Relaxed point defects in SnSr2Se3 (P-3m1)

Each is one defect in a periodic cell, named by the atoms that it adds and removes. Nearby atoms may have rearranged, and its site needn't be the most stable one. Unless it was free, the lattice is the bulk crystal's, which may come from another functional.

One Se vacancy (Se26Sn9Sr18, charge +2), loosely relaxed in r2SCAN:
53
Lattice="-13.1751 0 0 -6.5876 -11.41 0 -6.5876 3.8033 10.7666" pbc="T T T"
Sn -13.179 -7.71 0.125
Sn -10.878 -3.747 0.13
Sn -2.301 -3.74 0.13
Se -15.324 -8.873 1.735
Se -11.027 -8.872 1.733
Se -13.177 -5.07 1.69
Se -8.804 -5.028 1.732
Se -4.377 -5.029 1.731
Se -10.949 -1.306 1.735
Se -6.59 -1.262 1.744
Se -2.232 -1.305 1.735
Sr -15.345 -6.32 3.547
Sr -11.009 -6.32 3.547
Sr -13.178 -2.563 3.539
Sr -6.591 -6.16 3.609
Sr -8.776 -2.532 3.594
Sr -4.402 -2.531 3.595
Sr -10.831 1.183 3.6
Sr -2.349 1.182 3.602
Sr -6.587 1.268 3.593
Se -17.609 -7.628 5.262
Se -8.747 -7.63 5.263
Se -13.178 0.05 5.255
Se -13.177 -7.605 5.382
Se -15.375 -3.8 5.378
Se -10.98 -3.8 5.378
Se -19.765 -3.764 5.465
Se -17.605 -0.018 5.457
Se -8.749 -0.016 5.457
Sr -19.765 -8.875 7.154
Sr -24.134 -8.836 7.187
Sr -15.397 -8.833 7.188
Sr -21.988 -5.114 7.189
Sr -17.544 -5.112 7.189
Sr -13.178 -5.069 7.182
Sr -15.323 -1.268 7.183
Sr -11.033 -1.266 7.182
Sr -19.763 -1.266 7.35
Se -19.765 -6.373 9.012
Se -24.161 -6.346 9.019
Se -15.371 -6.342 9.02
Se -13.176 -2.526 9.013
Se -15.345 1.281 9.011
Se -11.009 1.282 9.012
Se -17.39 -2.637 9.082
Se -8.963 -2.636 9.082
Se -6.591 1.475 9.088
Sn -15.456 -3.757 10.646
Sn -10.905 -3.747 10.647
Sn -6.586 3.727 10.639
Sn -13.18 0.064 10.726
Sn -15.307 3.768 10.73
Sn -11.047 3.768 10.732

One Se vacancy (Se26Sn9Sr18, charge -2), relaxed in r2SCAN:
53
Lattice="-13.1751 0 0 -6.5876 -11.41 0 -6.5876 3.8033 10.7666" pbc="T T T"
Sn -6.596 -10.52 0.089
Sn -6.59 -3.794 0.103
Sn -8.794 0.009 0.09
Sn -4.388 0.006 0.091
Se -15.379 -8.956 1.768
Se -10.97 -8.952 1.766
Se -13.178 -5.062 1.76
Se -8.705 -5.046 1.762
Se -4.471 -5.04 1.763
Se -10.898 -1.267 1.762
Se -6.589 -1.283 1.773
Se -2.28 -1.27 1.762
Sr -13.174 -10.134 3.542
Sr -15.404 -6.363 3.48
Sr -10.95 -6.36 3.483
Sr -13.175 -2.498 3.487
Sr -10.963 1.231 3.536
Sr -2.214 1.23 3.537
Sr -6.588 -6.324 3.56
Sr -8.786 -2.554 3.554
Sr -4.392 -2.552 3.555
Se -21.951 -7.629 5.366
Se -17.575 -7.629 5.368
Se -13.177 -7.586 5.386
Se -19.764 -3.827 5.371
Se -15.352 -3.829 5.385
Se -11.002 -3.828 5.385
Se -13.175 0.003 5.379
Se -8.794 0.005 5.371
Se -4.385 0.005 5.371
Sr -21.941 -5.046 7.213
Sr -17.588 -5.044 7.216
Sr -19.764 -1.277 7.208
Sr -15.423 -1.277 7.214
Sr -10.932 -1.279 7.216
Sr -17.593 2.516 7.226
Sr -13.179 2.522 7.244
Sr -8.758 2.517 7.231
Sr -13.175 -5.081 7.263
Se -24.046 -6.379 9.04
Se -15.481 -6.373 9.041
Se -19.763 -6.316 8.996
Se -21.901 -2.531 9.017
Se -17.629 -2.528 9.019
Se -13.179 -2.424 8.956
Se -19.762 1.19 9.014
Se -15.418 1.24 8.997
Se -10.936 1.241 8.995
Sn -14.85 -4.055 10.735
Sn -11.536 -4.068 10.726
Sn -19.77 -3.774 10.665
Sn -17.599 0.032 10.697
Sn -8.762 0.028 10.706

One Se vacancy (Se26Sn9Sr18, charge +1, atomic moments summing to 0.3 μB), relaxed in r2SCAN:
53
Lattice="-13.1751 0 0 -6.5876 -11.41 0 -6.5876 3.8033 10.7666" pbc="T T T"
Sn -13.179 -7.648 0.049
Sn -10.918 -3.765 0.077
Sn -2.264 -3.763 0.079
Se -15.341 -8.882 1.735
Se -11.013 -8.883 1.734
Se -13.178 -5.063 1.718
Se -8.792 -5.032 1.732
Se -4.387 -5.033 1.73
Se -10.944 -1.296 1.738
Se -6.589 -1.263 1.732
Se -2.236 -1.297 1.737
Sr -15.362 -6.333 3.541
Sr -10.992 -6.333 3.54
Sr -13.177 -2.542 3.539
Sr -13.177 -10.136 3.576
Sr -6.59 -6.254 3.566
Sr -8.779 -2.533 3.585
Sr -4.4 -2.533 3.585
Sr -10.907 1.227 3.558
Sr -2.271 1.227 3.557
Se -17.59 -7.62 5.311
Se -8.765 -7.621 5.311
Se -13.178 0.027 5.308
Se -13.177 -7.604 5.376
Se -19.765 -3.789 5.428
Se -15.374 -3.803 5.375
Se -10.981 -3.803 5.375
Se -17.583 -0.004 5.421
Se -8.771 -0.004 5.421
Sr -24.147 -8.851 7.196
Sr -19.765 -8.874 7.167
Sr -15.383 -8.851 7.196
Sr -21.982 -5.094 7.203
Sr -17.549 -5.093 7.204
Sr -13.177 -5.07 7.168
Sr -15.35 -1.273 7.196
Sr -11.006 -1.273 7.196
Sr -19.765 -1.264 7.309
Se -19.765 -6.361 9.012
Se -24.187 -6.338 9.024
Se -15.343 -6.336 9.023
Se -13.177 -2.551 9.017
Se -15.354 1.275 9.009
Se -11 1.275 9.009
Se -22.087 -2.617 9.099
Se -17.444 -2.615 9.1
Se -19.764 1.423 9.094
Sn -13.177 -7.593 10.674
Sn -15.346 -3.799 10.706
Sn -11.012 -3.794 10.705
Sn -13.179 0.049 10.744
Sn -15.333 3.789 10.759
Sn -11.023 3.788 10.759

One Se vacancy (Se26Sn9Sr18, charge -1, atomic moments summing to 0.3 μB), relaxed in r2SCAN:
53
Lattice="-13.1751 0 0 -6.5876 -11.41 0 -6.5876 3.8033 10.7666" pbc="T T T"
Sn -6.593 -10.661 0.125
Sn -6.59 -3.801 0.096
Sn -8.81 0.018 0.098
Sn -4.373 0.017 0.096
Se -13.179 -5.056 1.747
Se -6.59 -1.277 1.723
Se -2.278 -1.244 1.748
Se -15.417 -8.96 1.761
Se -10.936 -8.959 1.76
Se -8.691 -5.068 1.752
Se -4.486 -5.065 1.751
Se -10.901 -1.241 1.75
Sr -13.176 -10.141 3.534
Sr -15.399 -6.359 3.474
Sr -10.955 -6.359 3.474
Sr -13.176 -2.498 3.479
Sr -6.588 -6.313 3.596
Sr -8.776 -2.549 3.55
Sr -4.403 -2.548 3.55
Sr -10.946 1.219 3.59
Sr -2.231 1.218 3.588
Se -21.962 -7.623 5.384
Se -17.565 -7.622 5.385
Se -13.177 -7.609 5.356
Se -19.764 -3.82 5.381
Se -15.371 -3.815 5.356
Se -10.983 -3.815 5.356
Se -13.177 -0.014 5.405
Se -8.778 -0.006 5.384
Se -4.401 -0.006 5.384
Sr -13.177 -5.08 7.14
Sr -21.954 -5.048 7.223
Sr -17.576 -5.046 7.225
Sr -19.765 -1.281 7.199
Sr -15.422 -1.286 7.224
Sr -10.933 -1.286 7.225
Sr -17.6 2.512 7.233
Sr -8.753 2.512 7.235
Sr -13.178 2.524 7.26
Se -24.18 -6.319 9.031
Se -19.764 -6.302 9.001
Se -15.35 -6.318 9.031
Se -13.178 -2.555 8.969
Se -21.895 -2.533 9.032
Se -17.634 -2.53 9.034
Se -19.762 1.181 9.024
Se -15.418 1.239 9.005
Se -10.936 1.24 9.006
Sn -19.769 -3.757 10.641
Sn -14.978 -3.972 10.747
Sn -11.392 -3.979 10.745
Sn -17.612 0.032 10.685
Sn -8.747 0.03 10.692

One Sr vacancy (Se27Sn9Sr17, charge -2), relaxed in r2SCAN:
53
Lattice="-13.1751 0 0 -6.5876 -11.41 0 -6.5876 3.8033 10.7666" pbc="T T T"
Sn -17.542 -7.585 0.019
Sn -8.806 -7.602 0.007
Sn -13.174 -0.033 0.016
Se -15.385 -8.895 1.735
Se -10.966 -8.901 1.734
Se -6.586 -8.879 1.734
Se -8.745 -5.068 1.74
Se -4.425 -5.077 1.74
Se -10.962 -1.242 1.737
Se -2.214 -1.242 1.736
Se -13.169 -5.067 1.819
Se -6.583 -1.256 1.751
Sr -15.357 -6.329 3.539
Sr -10.985 -6.331 3.538
Sr -13.174 -2.542 3.54
Sr -21.918 -10.12 3.625
Sr -17.605 -10.119 3.626
Sr -13.174 -10.125 3.559
Sr -19.761 -6.391 3.629
Sr -8.789 -2.541 3.555
Sr -4.381 -2.546 3.554
Se -17.493 -7.569 5.322
Se -8.852 -7.571 5.322
Se -13.175 -0.079 5.324
Se -13.172 -7.621 5.403
Se -15.382 -3.797 5.398
Se -10.964 -3.796 5.397
Se -6.586 -3.792 5.384
Se -8.768 -0.008 5.384
Se -4.405 -0.011 5.383
Sr -24.084 -8.869 7.189
Sr -15.438 -8.865 7.192
Sr -21.934 -5.144 7.185
Sr -17.589 -5.145 7.187
Sr -13.172 -5.071 7.192
Sr -19.761 -1.275 7.236
Sr -15.327 -1.218 7.186
Sr -11.023 -1.216 7.188
Se -24.152 -6.346 9.019
Se -15.364 -6.335 9.02
Se -21.986 -2.562 8.991
Se -17.536 -2.563 8.991
Se -13.177 -2.535 9.021
Se -19.761 1.288 8.998
Se -19.764 -6.24 9.116
Se -15.447 1.215 9.108
Se -10.897 1.213 9.108
Sn -21.93 -7.609 10.707
Sn -17.613 -7.619 10.719
Sn -19.764 -3.856 10.726
Sn -17.508 0.028 10.734
Sn -13.188 0.044 10.688
Sn -8.847 0.034 10.727

One Sn vacancy (Se27Sn8Sr18, charge -2), relaxed in r2SCAN:
53
Lattice="-13.1751 0 0 -6.5876 -11.41 0 -6.5876 3.8033 10.7666" pbc="T T T"
Sn -4.47 -7.718 0.001
Sn -6.594 -3.798 0.13
Se -6.586 -8.787 1.745
Se -10.926 -1.299 1.746
Se -2.245 -1.299 1.744
Se -15.405 -8.884 1.755
Se -10.945 -8.886 1.758
Se -13.174 -5.031 1.757
Se -8.743 -5.043 1.765
Se -4.426 -5.047 1.763
Se -6.587 -1.307 1.765
Sr -17.602 -10.159 3.505
Sr -13.173 -10.151 3.528
Sr -8.747 -10.158 3.504
Sr -15.387 -6.326 3.533
Sr -10.96 -6.327 3.534
Sr -13.172 -2.492 3.51
Sr -6.583 -6.337 3.566
Sr -8.786 -2.525 3.558
Sr -4.387 -2.528 3.555
Se -21.968 -7.629 5.381
Se -17.551 -7.628 5.383
Se -13.175 -7.604 5.36
Se -15.349 -3.801 5.379
Se -10.998 -3.801 5.38
Se -6.586 -3.801 5.378
Se -13.175 0.004 5.4
Se -8.794 0.028 5.378
Se -4.378 0.025 5.376
Sr -21.962 -5.077 7.202
Sr -17.564 -5.075 7.203
Sr -13.173 -5.11 7.249
Sr -19.762 -1.266 7.192
Sr -15.389 -1.276 7.224
Sr -10.961 -1.276 7.226
Sr -13.172 2.552 7.229
Sr -17.601 2.556 7.254
Sr -8.746 2.557 7.257
Se -24.103 -6.304 9.015
Se -19.762 -6.293 8.994
Se -15.42 -6.299 9.014
Se -21.918 -2.559 8.996
Se -17.604 -2.555 8.997
Se -13.176 -2.571 9.002
Se -19.761 1.185 9.013
Se -15.4 1.281 9.005
Se -10.944 1.285 9.004
Sn -19.766 -3.806 10.625
Sn -22.111 -7.606 10.764
Sn -17.421 -7.605 10.765
Sn -15.293 -3.917 10.763
Sn -21.887 0.118 10.765
Sn -17.648 0.11 10.761

One interstitial Se atom (Se28Sn9Sr18, charge -2), loosely relaxed in r2SCAN:
55
Lattice="-13.1751 0 0 -6.5876 -11.41 0 -6.5876 3.8033 10.7666" pbc="T T T"
Sn -13.075 -7.543 0.002
Sn -10.977 -3.928 0.006
Sn -15.466 -11.357 0.091
Sn -19.69 -11.342 0.083
Sn -17.566 -7.73 0.072
Se -17.574 -10.157 1.268
Se -10.982 -8.835 1.726
Se -14.915 -8.608 1.686
Se -7.052 -8.607 1.684
Se -13.156 -5.082 1.732
Se -8.802 -5.082 1.731
Se -10.973 -1.816 1.702
Se -4.394 -5.086 1.775
Se -6.605 -1.247 1.772
Se -2.177 -1.245 1.774
Sr -15.354 -6.308 3.547
Sr -4.392 -2.532 3.506
Sr -13.135 -10.134 3.555
Sr -8.827 -10.133 3.555
Sr -10.979 -6.332 3.582
Sr -6.606 -6.31 3.55
Sr -13.194 -2.569 3.551
Sr -8.759 -2.57 3.556
Sr -10.977 1.251 4.026
Se -15.375 -3.802 5.341
Se -6.583 -3.804 5.343
Se -4.393 -0.002 5.343
Se -21.955 -7.607 5.394
Se -17.568 -7.566 5.411
Se -13.181 -7.607 5.391
Se -10.979 -3.79 5.395
Se -13.228 -0.024 5.418
Se -8.731 -0.024 5.419
Sr -17.568 -5.06 7.168
Sr -21.918 -5.048 7.204
Sr -13.216 -5.048 7.201
Sr -19.742 -1.285 7.18
Sr -15.396 -1.287 7.18
Sr -17.569 2.488 7.207
Sr -10.98 -1.309 7.267
Sr -13.218 2.556 7.27
Sr -8.742 2.557 7.269
Se -10.981 -6.334 8.716
Se -17.569 -2.55 8.778
Se -19.695 -6.321 8.983
Se -15.44 -6.318 8.98
Se -21.92 -2.485 8.991
Se -13.215 -2.486 8.99
Se -19.781 1.192 8.99
Se -15.356 1.189 8.987
Se -10.98 1.268 9
Sn -17.575 -7.545 10.703
Sn -21.902 -0.038 10.702
Sn -13.23 -0.04 10.705
Sn -15.474 -3.737 10.764

One interstitial Se atom (Se28Sn9Sr18, charge -1, atomic moments summing to 0.6 μB), relaxed in r2SCAN:
55
Lattice="-13.1751 0 0 -6.5876 -11.41 0 -6.5876 3.8033 10.7666" pbc="T T T"
Sn -8.816 -7.525 0.048
Sn -17.563 -8.076 0.074
Sn -13.147 -7.526 0.05
Se -17.563 -10.854 1.197
Se -10.981 -8.812 1.743
Se -15.103 -8.707 1.709
Se -6.858 -8.71 1.707
Se -13.214 -5.092 1.725
Se -8.744 -5.091 1.726
Se -4.394 -5.029 1.738
Se -6.569 -1.187 1.762
Se -2.219 -1.185 1.761
Se -10.98 -2.008 1.853
Sr -15.376 -6.293 3.547
Sr -6.584 -6.294 3.548
Sr -4.394 -2.494 3.534
Sr -13.141 -10.096 3.582
Sr -8.822 -10.095 3.583
Sr -10.979 -6.277 3.56
Sr -13.263 -2.549 3.604
Sr -8.698 -2.548 3.606
Sr -10.98 1.354 3.903
Se -13.187 -7.564 5.376
Se -8.774 -7.565 5.377
Se -17.568 -7.52 5.415
Se -15.412 -3.769 5.362
Se -10.981 -3.755 5.392
Se -6.552 -3.77 5.361
Se -13.207 0.019 5.41
Se -8.755 0.019 5.41
Se -4.393 0.033 5.379
Sr -19.794 -8.839 7.241
Sr -15.341 -8.839 7.24
Sr -10.98 -8.845 7.198
Sr -17.571 -5.019 7.174
Sr -13.215 -5.003 7.166
Sr -8.748 -5.005 7.168
Sr -19.751 -1.252 7.214
Sr -15.388 -1.249 7.216
Sr -10.981 -1.27 7.252
Se -10.985 -6.232 8.717
Se -19.689 -6.285 8.948
Se -15.449 -6.282 8.948
Se -17.569 -2.542 8.864
Se -21.955 -2.494 9.026
Se -13.183 -2.493 9.025
Se -19.75 1.271 9.01
Se -15.386 1.275 9.01
Se -10.978 1.292 9.004
Sn -21.717 -7.571 10.701
Sn -17.564 -7.553 10.75
Sn -13.408 -7.558 10.705
Sn -17.573 -0.102 10.665
Sn -13.136 -0.118 10.739
Sn -8.825 -0.112 10.734

One interstitial Sr atom (Se27Sn9Sr19, charge +2), relaxed in r2SCAN:
55
Lattice="-13.1751 0 0 -6.5876 -11.41 0 -6.5876 3.8033 10.7666" pbc="T T T"
Sn -13.131 -7.578 0.157
Sn -8.831 -7.578 0.156
Sn -10.981 -3.831 0.168
Sr -17.57 -10.152 0.549
Se -10.981 -8.83 1.738
Se -13.136 -5.089 1.735
Se -8.826 -5.09 1.735
Se -4.394 -5.038 1.708
Se -6.559 -1.285 1.717
Se -2.227 -1.284 1.717
Se -15.282 -8.821 1.9
Se -6.679 -8.822 1.901
Se -10.981 -1.382 1.905
Sr -13.165 -10.13 3.599
Sr -8.795 -10.13 3.598
Sr -15.36 -6.333 3.598
Sr -10.98 -6.339 3.635
Sr -6.602 -6.335 3.596
Sr -13.176 -2.551 3.603
Sr -8.786 -2.552 3.603
Sr -17.567 -2.536 3.599
Sr -10.981 1.268 3.864
Se -21.943 -7.617 5.383
Se -17.568 -7.551 5.429
Se -13.193 -7.616 5.383
Se -19.729 -3.785 5.398
Se -15.407 -3.784 5.399
Se -10.982 -3.785 5.385
Se -17.567 -0.037 5.398
Se -13.227 -0.031 5.427
Se -8.735 -0.031 5.427
Sr -21.929 -5.057 7.16
Sr -13.209 -5.057 7.161
Sr -17.568 -5.05 7.24
Sr -19.739 -1.279 7.241
Sr -15.397 -1.28 7.242
Sr -10.981 -1.259 7.155
Sr -17.569 2.503 7.164
Sr -13.169 2.526 7.157
Sr -8.793 2.526 7.157
Se -10.981 -6.334 8.543
Se -19.715 -6.436 9.044
Se -15.42 -6.435 9.044
Se -13.125 -2.453 9.047
Se -8.836 -2.452 9.048
Se -15.269 1.273 9.049
Se -10.981 1.264 9.042
Se -17.567 -2.547 9.097
Se -6.692 1.275 9.05
Sn -10.981 -3.242 10.606
Sn -14.866 3.524 10.623
Sn -7.094 3.527 10.624
Sn -17.567 -7.623 10.71
Sn -13.171 -0.002 10.713
Sn -8.79 0.001 10.713

One interstitial Sn atom (Se27Sn10Sr18, charge +4), loosely relaxed in r2SCAN:
55
Lattice="-13.1751 0 0 -6.5876 -11.41 0 -6.5876 3.8033 10.7666" pbc="T T T"
Sn -13.067 -7.554 0.086
Sn -8.891 -7.551 0.088
Sn -10.977 -3.907 0.071
Sn -17.59 -10.157 0.642
Se -15.517 -8.957 1.744
Se -10.98 -8.826 1.724
Se -13.14 -5.089 1.723
Se -8.823 -5.091 1.722
Se -4.391 -5.043 1.712
Se -6.566 -1.274 1.714
Se -2.214 -1.272 1.712
Se -19.637 -8.943 1.757
Se -10.977 -1.113 1.782
Sr -13.176 -10.141 3.586
Sr -15.373 -6.336 3.585
Sr -10.981 -6.338 3.623
Sr -6.586 -6.331 3.588
Sr -17.565 -2.532 3.593
Sr -13.182 -2.539 3.589
Sr -8.776 -2.538 3.589
Sr -2.2 1.269 3.589
Sr -10.979 1.271 3.946
Se -21.947 -7.61 5.391
Se -13.189 -7.612 5.39
Se -17.568 -7.542 5.426
Se -19.742 -3.792 5.385
Se -15.388 -3.795 5.384
Se -10.979 -3.795 5.394
Se -17.569 -0.015 5.383
Se -13.23 -0.034 5.421
Se -8.73 -0.034 5.422
Sr -17.565 -5.061 7.204
Sr -13.223 -5.051 7.175
Sr -21.909 -5.047 7.174
Sr -19.753 -1.269 7.2
Sr -15.382 -1.272 7.2
Sr -10.981 -1.265 7.18
Sr -17.568 2.49 7.173
Sr -13.17 2.526 7.177
Sr -8.793 2.526 7.175
Se -10.973 -6.329 8.893
Se -19.723 -6.387 9.05
Se -15.32 1.249 9.046
Se -19.817 1.257 9.047
Se -10.981 1.263 9.047
Se -15.408 -6.392 9.05
Se -21.959 -2.483 9.053
Se -17.57 -2.539 9.144
Se -13.176 -2.485 9.052
Sn -10.978 -3.242 10.604
Sn -14.882 3.529 10.614
Sn -7.084 3.523 10.608
Sn -13.178 -0.005 10.714
Sn -8.782 -0.008 10.719
Sn -10.983 3.775 10.714

One interstitial Sn atom (Se27Sn10Sr18, charge +2), relaxed in r2SCAN:
55
Lattice="-13.1751 0 0 -6.5876 -11.41 0 -6.5876 3.8033 10.7666" pbc="T T T"
Sn -10.977 -3.854 0.141
Sn -13.118 -7.577 0.153
Sn -8.844 -7.572 0.152
Sn -17.589 -10.1 0.488
Se -10.981 -8.823 1.742
Se -13.141 -5.084 1.736
Se -8.822 -5.085 1.736
Se -4.392 -5.073 1.715
Se -6.58 -1.268 1.714
Se -2.202 -1.269 1.714
Se -15.194 -8.798 1.82
Se -6.773 -8.787 1.821
Se -10.974 -1.433 1.813
Sr -13.15 -10.13 3.602
Sr -8.81 -10.129 3.602
Sr -15.343 -6.339 3.593
Sr -10.98 -6.335 3.626
Sr -6.615 -6.335 3.595
Sr -13.165 -2.557 3.594
Sr -8.789 -2.557 3.596
Sr -17.567 -2.546 3.596
Sr -10.976 1.262 3.719
Se -21.957 -7.613 5.404
Se -17.568 -7.574 5.389
Se -13.178 -7.613 5.404
Se -19.735 -3.79 5.397
Se -15.397 -3.79 5.395
Se -10.979 -3.792 5.409
Se -17.568 -0.053 5.4
Se -13.205 -0.017 5.395
Se -8.753 -0.018 5.397
Sr -21.917 -5.051 7.171
Sr -17.567 -5.061 7.235
Sr -13.217 -5.052 7.17
Sr -19.757 -1.283 7.243
Sr -15.378 -1.283 7.242
Sr -10.98 -1.244 7.16
Sr -17.568 2.463 7.166
Sr -13.16 2.525 7.159
Sr -8.803 2.524 7.157
Se -10.98 -6.37 8.63
Se -17.568 -2.54 9.032
Se -10.981 1.27 9.049
Se -19.742 -6.435 9.06
Se -15.39 -6.438 9.059
Se -13.099 -2.479 9.066
Se -8.862 -2.48 9.066
Se -15.279 1.294 9.064
Se -6.683 1.299 9.064
Sn -10.978 -3.305 10.648
Sn -17.574 -7.611 10.707
Sn -13.182 0.008 10.712
Sn -8.781 0.003 10.717
Sn -14.957 3.582 10.673
Sn -7.015 3.574 10.663

One interstitial Sn atom (Se27Sn10Sr18, charge +3, atomic moments summing to 0.6 μB), loosely relaxed in r2SCAN:
55
Lattice="-13.1751 0 0 -6.5876 -11.41 0 -6.5876 3.8033 10.7666" pbc="T T T"
Sn -13.094 -7.57 0.123
Sn -8.865 -7.568 0.124
Sn -10.976 -3.877 0.103
Sn -17.587 -10.116 0.569
Se -10.981 -8.825 1.738
Se -13.142 -5.086 1.733
Se -8.821 -5.087 1.733
Se -4.392 -5.067 1.712
Se -6.575 -1.27 1.714
Se -2.207 -1.27 1.714
Se -15.332 -8.87 1.78
Se -6.641 -8.858 1.785
Se -10.976 -1.269 1.794
Sr -13.168 -10.137 3.6
Sr -15.359 -6.342 3.593
Sr -10.981 -6.335 3.63
Sr -6.6 -6.339 3.596
Sr -17.566 -2.541 3.593
Sr -13.169 -2.541 3.594
Sr -8.787 -2.541 3.595
Sr -2.206 1.273 3.602
Sr -10.978 1.266 3.847
Se -21.952 -7.613 5.396
Se -17.568 -7.558 5.412
Se -13.184 -7.614 5.396
Se -19.739 -3.79 5.387
Se -15.393 -3.792 5.386
Se -10.979 -3.791 5.398
Se -17.568 -0.04 5.389
Se -13.218 -0.024 5.414
Se -8.742 -0.025 5.416
Sr -21.915 -5.051 7.163
Sr -17.566 -5.059 7.215
Sr -13.217 -5.052 7.164
Sr -19.757 -1.277 7.217
Sr -15.379 -1.279 7.217
Sr -10.981 -1.255 7.166
Sr -17.568 2.473 7.16
Sr -13.166 2.527 7.165
Sr -8.798 2.526 7.164
Se -10.976 -6.359 8.739
Se -10.982 1.266 9.045
Se -19.734 -6.407 9.054
Se -15.398 -6.41 9.054
Se -22.001 -2.486 9.06
Se -17.57 -2.534 9.091
Se -13.135 -2.487 9.06
Se -15.302 1.271 9.055
Se -6.659 1.276 9.056
Sn -10.979 -3.284 10.625
Sn -14.925 3.56 10.643
Sn -7.044 3.553 10.636
Sn -13.179 0.001 10.717
Sn -8.781 -0.002 10.722
Sn -10.984 3.785 10.714

Se in place of one Sr atom (Se28Sn9Sr17, charge +2), loosely relaxed in r2SCAN:
54
Lattice="-13.1751 0 0 -6.5876 -11.41 0 -6.5876 3.8033 10.7666" pbc="T T T"
Sn -8.852 0.031 0.148
Sn -6.59 -3.948 0.215
Sn -4.325 0.027 0.151
Se -13.176 -5.011 1.446
Se -15.258 -8.891 1.626
Se -11.098 -8.894 1.622
Se -6.589 -8.891 1.695
Se -8.844 -5.021 1.665
Se -4.334 -5.023 1.665
Se -10.947 -1.292 1.681
Se -2.231 -1.289 1.681
Se -6.587 -1.282 1.755
Sr -15.373 -6.352 3.541
Sr -10.978 -6.352 3.542
Sr -13.176 -2.529 3.531
Sr -21.914 -10.128 3.609
Sr -17.611 -10.129 3.607
Sr -19.763 -6.4 3.6
Sr -17.558 -2.539 3.587
Sr -8.792 -2.538 3.587
Sr -6.589 1.235 3.602
Se -17.509 -7.581 5.311
Se -13.175 -7.606 5.345
Se -8.843 -7.581 5.31
Se -15.349 -3.827 5.35
Se -11.002 -3.827 5.349
Se -13.176 -0.083 5.312
Se -19.763 -3.824 5.375
Se -17.549 0.001 5.395
Se -8.804 0 5.396
Sr -15.408 -8.848 7.143
Sr -10.943 -8.848 7.143
Sr -17.56 -5.129 7.139
Sr -8.79 -5.129 7.14
Sr -15.323 -1.283 7.139
Sr -11.031 -1.282 7.139
Sr -13.176 -5.094 7.187
Sr -19.764 -1.283 7.191
Se -13.172 2.439 8.005
Se -24.133 -6.347 9.043
Se -15.394 -6.347 9.045
Se -21.955 -2.563 9.037
Se -17.574 -2.567 9.038
Se -13.177 -2.559 9.047
Se -19.763 1.27 8.99
Se -15.112 1.408 9.008
Se -11.238 1.412 9.012
Se -19.76 -6.379 9.12
Sn -13.175 -7.574 10.735
Sn -19.755 -3.974 10.662
Sn -15.337 -3.837 10.684
Sn -11.004 -3.835 10.688
Sn -21.901 -0.042 10.711
Sn -17.622 -0.039 10.713

Se in place of one Sr atom (Se28Sn9Sr17, charge -2), loosely relaxed in r2SCAN:
54
Lattice="-13.1751 0 0 -6.5876 -11.41 0 -6.5876 3.8033 10.7666" pbc="T T T"
Sn -11.031 -4.037 0.19
Se -15.377 -8.927 1.702
Se -10.925 -8.926 1.704
Se -6.571 -8.817 1.708
Se -8.835 -5.1 1.732
Se -10.947 -1.232 1.718
Se -6.552 -1.214 1.728
Se -2.21 -1.218 1.696
Se -17.49 -5.086 1.757
Se -13.11 -5.055 1.817
Sr -13.162 -10.121 3.52
Sr -15.344 -6.325 3.531
Sr -13.164 -2.524 3.501
Sr -8.769 -2.521 3.512
Sr -4.353 -2.515 3.54
Sr -21.882 -10.105 3.595
Sr -17.587 -10.101 3.579
Sr -19.749 -6.359 3.606
Sr -10.969 -6.359 3.562
Se -13.125 -0.102 5.184
Se -13.213 -7.582 5.342
Se -8.831 -7.561 5.316
Se -17.494 -7.546 5.297
Se -8.754 0.009 5.344
Se -4.376 0.027 5.349
Se -10.952 -3.786 5.358
Se -6.57 -3.762 5.351
Se -15.354 -3.743 5.384
Sr -15.434 -8.84 7.14
Sr -11.027 -8.775 7.067
Sr -11.019 -1.196 7.139
Sr -21.925 -5.112 7.157
Sr -17.558 -5.101 7.151
Sr -13.173 -5.024 7.165
Sr -19.734 -1.223 7.201
Sr -15.239 -1.064 7.214
Se -13.672 1.512 8.421
Se -6.644 1.347 8.943
Se -15.344 -6.322 8.987
Se -10.986 -6.297 8.991
Se -13.123 -2.551 9.015
Se -21.941 -2.538 8.959
Se -17.532 -2.549 8.988
Se -19.741 -6.152 9.077
Se -10.692 1.151 9.114
Se -15.976 1.279 9.14
Sn -19.755 -3.878 10.613
Sn -12.957 0.122 10.622
Sn -21.993 -7.555 10.737
Sn -17.568 -7.547 10.744
Sn -21.928 -0.036 10.742
Sn -6.589 3.73 10.698
Sn -15.335 -3.804 10.764
Sn -10.987 -3.767 10.76

Se in place of one Sr atom (Se28Sn9Sr17, charge -4), relaxed in r2SCAN:
54
Lattice="-13.1751 0 0 -6.5876 -11.41 0 -6.5876 3.8033 10.7666" pbc="T T T"
Sn -8.876 -7.566 0.037
Sn -13.175 -0.124 0.04
Sn -17.459 -7.546 0.051
Sn -13.169 -7.42 0.097
Sn -15.235 -3.892 0.098
Sn -11.1 -3.906 0.117
Se -6.584 -8.884 1.715
Se -15.398 -8.785 1.743
Se -10.953 -8.787 1.74
Se -6.581 -1.258 1.744
Se -17.529 -5.149 1.75
Se -8.822 -5.139 1.75
Se -15.288 -1.289 1.75
Se -11.051 -1.289 1.751
Se -13.176 -5.049 2.159
Sr -13.174 -10.107 3.444
Sr -8.8 -2.556 3.445
Sr -4.364 -2.561 3.44
Sr -17.597 -10.122 3.56
Sr -8.748 -10.125 3.555
Sr -19.762 -6.396 3.569
Sr -15.402 -6.353 3.616
Sr -10.946 -6.352 3.612
Sr -13.173 -2.486 3.624
Se -17.544 -7.607 5.346
Se -8.806 -7.609 5.341
Se -6.582 -3.789 5.31
Se -8.754 -0.017 5.303
Se -4.418 -0.022 5.298
Se -13.175 -7.658 5.404
Se -15.415 -3.782 5.405
Se -10.929 -3.782 5.404
Se -13.173 -0.013 5.353
Sr -17.535 2.523 7.146
Sr -15.405 -8.88 7.156
Sr -21.939 -5.114 7.153
Sr -17.58 -5.114 7.159
Sr -13.17 -5.075 7.212
Sr -19.761 -1.276 7.18
Sr -15.354 -1.24 7.153
Sr -10.993 -1.24 7.154
Se -13.184 2.56 8.521
Se -24.109 -6.383 8.916
Se -15.399 -6.366 8.924
Se -13.174 -2.492 8.909
Se -17.566 -2.551 8.974
Se -21.952 -2.545 8.974
Se -19.767 1.236 8.992
Se -19.766 -5.717 9.203
Se -15.913 0.952 9.179
Se -10.45 0.953 9.183
Sn -17.922 -7.789 10.241
Sn -13.18 0.387 10.2
Sn -15.056 3.617 10.237
